Relaxed surfaces of Ca2Ni3Ga5 (Ibam)

Miller indices refer to the conventional cell with roughly a = 9.9 Å, b = 12.4 Å, c = 5.6 Å. A slab's termination, or an adsorbate's site, needn't be the most stable one. Unless it was free, the lattice is the bulk crystal's, which may come from another functional.

A (010) slab (8 Ca, 20 Ga and 12 Ni atoms), relaxed in RPBE:
40
Lattice="5.6943 0 0 0 9.9397 0 0 0 28.6446" pbc="T T F"
Ga 1.424 0 8.033
Ga 4.271 0 8.033
Ni 0 1.378 9.382
Ni 2.847 8.561 9.382
Ca 2.847 2.628 9.507
Ca 0 7.312 9.507
Ga 0 3.698 9.964
Ga 2.847 6.242 9.964
Ga 1.424 0 10.985
Ga 4.271 0 10.985
Ni 1.424 4.97 11.393
Ni 4.271 4.97 11.393
Ga 2.847 3.252 12.478
Ga 0 6.688 12.478
Ni 2.847 0.866 12.831
Ca 0 2.262 12.829
Ca 2.847 7.677 12.829
Ni 0 9.074 12.831
Ga 1.424 4.97 13.998
Ga 4.271 4.97 13.998
Ga 1.424 0 14.647
Ga 4.271 0 14.647
Ca 2.847 2.707 15.815
Ni 0 4.104 15.813
Ni 2.847 5.836 15.813
Ca 0 7.232 15.815
Ga 0 1.718 16.166
Ga 2.847 8.222 16.166
Ni 1.424 0 17.252
Ni 4.271 0 17.252
Ga 1.424 4.97 17.659
Ga 4.271 4.97 17.659
Ga 2.847 1.272 18.68
Ga 0 8.668 18.68
Ca 0 2.342 19.138
Ca 2.847 7.598 19.138
Ni 2.847 3.591 19.262
Ni 0 6.348 19.262
Ga 1.424 4.97 20.612
Ga 4.271 4.97 20.612

A (010) slab with H added as an adsorbate (16 Ca, 40 Ga, 1 H and 24 Ni atoms), relaxed in RPBE with the first 40 atoms held:
81
Lattice="-11.3887 0 0 -5.6943 -9.9397 0 0 0 28.6446" pbc="T T F"
Ga -9.965 0 6.783
Ga -7.118 0 6.783
Ga -4.271 0 6.783
Ga -1.424 0 6.783
Ni -11.389 -8.561 8.132
Ni -5.694 -8.561 8.132
Ni -8.541 -1.378 8.132
Ni -2.847 -1.378 8.132
Ca -14.236 -7.312 8.257
Ca -8.541 -7.312 8.257
Ca -11.389 -2.628 8.257
Ca -5.694 -2.628 8.257
Ga -11.389 -6.242 8.714
Ga -5.694 -6.242 8.714
Ga -8.541 -3.698 8.714
Ga -2.847 -3.698 8.714
Ga -9.965 0 9.735
Ga -7.118 0 9.735
Ga -4.271 0 9.735
Ga -1.424 0 9.735
Ni -12.812 -4.97 10.143
Ni -9.965 -4.97 10.143
Ni -7.118 -4.97 10.143
Ni -4.271 -4.97 10.143
Ga -14.236 -6.688 11.228
Ga -8.541 -6.688 11.228
Ga -11.389 -3.252 11.228
Ga -5.694 -3.252 11.228
Ni -14.236 -9.074 11.581
Ni -8.541 -9.074 11.581
Ca -11.389 -7.677 11.579
Ca -5.694 -7.677 11.579
Ca -8.541 -2.262 11.579
Ca -2.847 -2.262 11.579
Ni -11.389 -0.866 11.581
Ni -5.694 -0.866 11.581
Ga -12.812 -4.97 12.748
Ga -9.965 -4.97 12.748
Ga -7.118 -4.97 12.748
Ga -4.271 -4.97 12.748
Ga -12.811 -9.932 13.396
Ga -9.969 -9.938 13.385
Ga -9.964 -0.005 13.392
Ga -1.42 -0.006 13.393
Ca -8.536 -7.233 14.544
Ca -14.235 -7.229 14.576
Ni -11.384 -5.833 14.57
Ni -5.704 -5.821 14.584
Ni -8.539 -4.125 14.588
Ni -2.846 -4.112 14.564
Ca -11.377 -2.723 14.611
Ca -5.697 -2.715 14.561
Ga -11.386 -8.216 14.914
Ga -5.689 -8.215 14.892
Ga -8.533 -1.725 14.896
Ga -2.851 -1.725 14.898
Ni -15.653 -9.935 15.972
Ni -7.134 -9.918 15.968
Ni -7.113 -0.012 15.993
Ni -4.302 -0.034 15.966
Ga -12.819 -4.977 16.415
Ga -7.123 -4.966 16.448
Ga -4.272 -4.94 16.426
Ga -9.934 -5.051 16.455
Ga -14.244 -8.704 17.437
Ga -8.59 -8.679 17.373
Ga -5.708 -1.294 17.426
Ga -11.399 -1.179 17.44
Ca -11.408 -7.619 17.896
Ca -5.706 -7.562 17.853
Ni -11.426 -3.501 17.943
Ca -8.566 -2.345 17.864
Ca -2.858 -2.29 17.879
Ni -14.222 -6.389 18.003
Ni -8.512 -6.409 18.144
Ni -5.67 -3.602 18.065
H -7.428 -6.723 19.299
Ga -4.185 -4.95 19.342
Ga -12.798 -4.936 19.32
Ga -10.084 -4.941 19.296
Ga -7.21 -4.796 19.397

A (010) slab with H added as an adsorbate (16 Ca, 40 Ga, 1 H and 24 Ni atoms), relaxed in RPBE with the first 40 atoms held:
81
Lattice="-11.3887 0 0 -5.6943 -9.9397 0 0 0 28.6446" pbc="T T F"
Ga -9.965 0 6.783
Ga -7.118 0 6.783
Ga -4.271 0 6.783
Ga -1.424 0 6.783
Ni -11.389 -8.561 8.132
Ni -5.694 -8.561 8.132
Ni -8.541 -1.378 8.132
Ni -2.847 -1.378 8.132
Ca -14.236 -7.312 8.257
Ca -8.541 -7.312 8.257
Ca -11.389 -2.628 8.257
Ca -5.694 -2.628 8.257
Ga -11.389 -6.242 8.714
Ga -5.694 -6.242 8.714
Ga -8.541 -3.698 8.714
Ga -2.847 -3.698 8.714
Ga -9.965 0 9.735
Ga -7.118 0 9.735
Ga -4.271 0 9.735
Ga -1.424 0 9.735
Ni -12.812 -4.97 10.143
Ni -9.965 -4.97 10.143
Ni -7.118 -4.97 10.143
Ni -4.271 -4.97 10.143
Ga -14.236 -6.688 11.228
Ga -8.541 -6.688 11.228
Ga -11.389 -3.252 11.228
Ga -5.694 -3.252 11.228
Ni -14.236 -9.074 11.581
Ni -8.541 -9.074 11.581
Ca -11.389 -7.677 11.579
Ca -5.694 -7.677 11.579
Ca -8.541 -2.262 11.579
Ca -2.847 -2.262 11.579
Ni -11.389 -0.866 11.581
Ni -5.694 -0.866 11.581
Ga -12.812 -4.97 12.748
Ga -9.965 -4.97 12.748
Ga -7.118 -4.97 12.748
Ga -4.271 -4.97 12.748
Ga -9.962 -9.934 13.393
Ga -9.968 -0.006 13.393
Ga -7.118 0 13.419
Ga -1.424 0 13.397
Ca -14.232 -7.226 14.511
Ca -5.698 -2.714 14.511
Ca -8.548 -7.233 14.558
Ni -11.387 -5.841 14.563
Ni -5.697 -5.832 14.563
Ni -8.543 -4.099 14.563
Ni -2.845 -4.108 14.563
Ca -11.382 -2.707 14.558
Ga -11.395 -8.225 14.939
Ga -5.699 -8.207 14.921
Ga -8.536 -1.715 14.939
Ga -2.843 -1.733 14.921
Ni -15.676 -9.931 15.967
Ni -4.254 -0.009 15.967
Ni -1.424 0 15.988
Ni -7.118 0 16.122
Ga -12.803 -4.97 16.405
Ga -9.965 -4.97 16.41
Ga -7.127 -4.97 16.405
Ga -4.271 -4.97 16.401
Ga -14.358 -8.528 17.349
Ga -5.572 -1.412 17.349
Ga -8.56 -8.677 17.411
Ga -11.37 -1.263 17.411
H -7.118 0 17.722
Ca -11.421 -7.6 17.891
Ca -5.751 -7.549 17.899
Ca -2.79 -2.391 17.899
Ca -8.509 -2.34 17.891
Ni -8.562 -6.359 18.004
Ni -14.233 -6.26 18.047
Ni -5.698 -3.68 18.047
Ni -11.369 -3.581 18.004
Ga -12.75 -4.969 19.398
Ga -9.965 -4.97 19.369
Ga -7.18 -4.971 19.398
Ga -4.271 -4.97 19.45

A (010) slab with CO added as an adsorbate (1 C, 16 Ca, 40 Ga, 24 Ni and 1 O atoms), relaxed in RPBE with the first 40 atoms held:
82
Lattice="-11.3887 0 0 -5.6943 -9.9397 0 0 0 28.6446" pbc="T T F"
Ga -9.965 0 6.783
Ga -7.118 0 6.783
Ga -4.271 0 6.783
Ga -1.424 0 6.783
Ni -11.389 -8.561 8.132
Ni -5.694 -8.561 8.132
Ni -8.541 -1.378 8.132
Ni -2.847 -1.378 8.132
Ca -14.236 -7.312 8.257
Ca -8.541 -7.312 8.257
Ca -11.389 -2.628 8.257
Ca -5.694 -2.628 8.257
Ga -11.389 -6.242 8.714
Ga -5.694 -6.242 8.714
Ga -8.541 -3.698 8.714
Ga -2.847 -3.698 8.714
Ga -9.965 0 9.735
Ga -7.118 0 9.735
Ga -4.271 0 9.735
Ga -1.424 0 9.735
Ni -12.812 -4.97 10.143
Ni -9.965 -4.97 10.143
Ni -7.118 -4.97 10.143
Ni -4.271 -4.97 10.143
Ga -14.236 -6.688 11.228
Ga -8.541 -6.688 11.228
Ga -11.389 -3.252 11.228
Ga -5.694 -3.252 11.228
Ni -14.236 -9.074 11.581
Ni -8.541 -9.074 11.581
Ca -11.389 -7.677 11.579
Ca -5.694 -7.677 11.579
Ca -8.541 -2.262 11.579
Ca -2.847 -2.262 11.579
Ni -11.389 -0.866 11.581
Ni -5.694 -0.866 11.581
Ga -12.812 -4.97 12.748
Ga -9.965 -4.97 12.748
Ga -7.118 -4.97 12.748
Ga -4.271 -4.97 12.748
Ga -9.967 -9.934 13.39
Ga -7.116 -9.934 13.39
Ga -9.974 -0.008 13.381
Ga -7.109 -0.008 13.382
Ca -14.235 -7.233 14.486
Ca -8.541 -7.228 14.581
Ni -11.407 -5.826 14.586
Ni -5.676 -5.825 14.586
Ni -2.847 -4.151 14.618
Ni -8.541 -4.115 14.558
Ca -11.397 -2.727 14.611
Ca -5.686 -2.727 14.611
Ga -11.392 -8.208 14.909
Ga -5.69 -8.207 14.909
Ga -8.542 -1.733 14.884
Ga -2.847 -1.733 14.873
Ni -9.967 -0.001 15.938
Ni -7.117 0.001 15.938
Ni -9.951 -9.935 15.963
Ni -7.132 -9.935 15.963
Ga -9.959 -4.96 16.421
Ga -7.123 -4.96 16.422
Ga -12.847 -5.045 16.484
Ga -4.235 -5.047 16.483
Ga -14.237 -8.65 17.286
Ga -8.541 -8.71 17.444
Ga -11.386 -1.179 17.431
Ga -5.699 -1.176 17.432
Ca -2.848 -2.279 17.848
Ca -11.37 -7.602 17.9
Ca -5.713 -7.603 17.902
Ca -8.542 -2.256 17.886
Ni -8.541 -6.393 18
Ni -11.338 -3.493 17.955
Ni -5.744 -3.491 17.954
Ni -14.232 -6.55 18.457
Ga -9.929 -4.92 19.299
Ga -7.153 -4.92 19.297
Ga -12.751 -4.797 19.283
Ga -4.335 -4.805 19.279
C -14.208 -7.503 19.927
O -14.194 -8.129 20.922

A (010) slab (16 Ca, 40 Ga and 24 Ni atoms), relaxed in RPBE with the first 40 atoms held:
80
Lattice="-11.3887 0 0 -5.6943 -9.9397 0 0 0 28.6446" pbc="T T F"
Ga -9.965 0 6.783
Ga -7.118 0 6.783
Ga -4.271 0 6.783
Ga -1.424 0 6.783
Ni -11.389 -8.561 8.132
Ni -5.694 -8.561 8.132
Ni -8.541 -1.378 8.132
Ni -2.847 -1.378 8.132
Ca -14.236 -7.312 8.257
Ca -8.541 -7.312 8.257
Ca -11.389 -2.628 8.257
Ca -5.694 -2.628 8.257
Ga -11.389 -6.242 8.714
Ga -5.694 -6.242 8.714
Ga -8.541 -3.698 8.714
Ga -2.847 -3.698 8.714
Ga -9.965 0 9.735
Ga -7.118 0 9.735
Ga -4.271 0 9.735
Ga -1.424 0 9.735
Ni -12.812 -4.97 10.143
Ni -9.965 -4.97 10.143
Ni -7.118 -4.97 10.143
Ni -4.271 -4.97 10.143
Ga -14.236 -6.688 11.228
Ga -8.541 -6.688 11.228
Ga -11.389 -3.252 11.228
Ga -5.694 -3.252 11.228
Ni -14.236 -9.074 11.581
Ni -8.541 -9.074 11.581
Ca -11.389 -7.677 11.579
Ca -5.694 -7.677 11.579
Ca -8.541 -2.262 11.579
Ca -2.847 -2.262 11.579
Ni -11.389 -0.866 11.581
Ni -5.694 -0.866 11.581
Ga -12.812 -4.97 12.748
Ga -9.965 -4.97 12.748
Ga -7.118 -4.97 12.748
Ga -4.271 -4.97 12.748
Ga -9.964 -0.001 13.399
Ga -7.119 -0.001 13.399
Ga -4.269 0.001 13.399
Ga -1.425 0.001 13.399
Ca -14.236 -7.231 14.551
Ca -8.541 -7.231 14.565
Ni -11.385 -5.833 14.564
Ni -5.698 -5.833 14.564
Ni -8.541 -4.107 14.563
Ni -2.847 -4.108 14.561
Ca -11.389 -2.709 14.561
Ca -5.694 -2.709 14.561
Ga -11.388 -8.218 14.918
Ga -5.695 -8.218 14.918
Ga -8.541 -1.724 14.924
Ga -2.847 -1.724 14.918
Ni -9.966 0.001 16.001
Ni -7.117 0.001 16
Ni -4.273 -0.003 15.998
Ni -1.421 -0.003 15.998
Ga -12.813 -4.97 16.407
Ga -9.963 -4.967 16.415
Ga -7.12 -4.966 16.415
Ga -4.269 -4.97 16.407
Ga -8.541 -8.672 17.424
Ga -14.236 -8.65 17.415
Ga -11.388 -1.282 17.421
Ga -5.694 -1.282 17.421
Ca -11.385 -7.597 17.893
Ca -5.698 -7.597 17.893
Ca -8.542 -2.335 17.901
Ca -2.847 -2.348 17.889
Ni -8.541 -6.354 18.009
Ni -14.236 -6.336 18.012
Ni -11.383 -3.596 18.014
Ni -5.7 -3.596 18.014
Ga -12.801 -4.976 19.364
Ga -9.952 -4.965 19.37
Ga -7.13 -4.965 19.37
Ga -4.282 -4.977 19.365
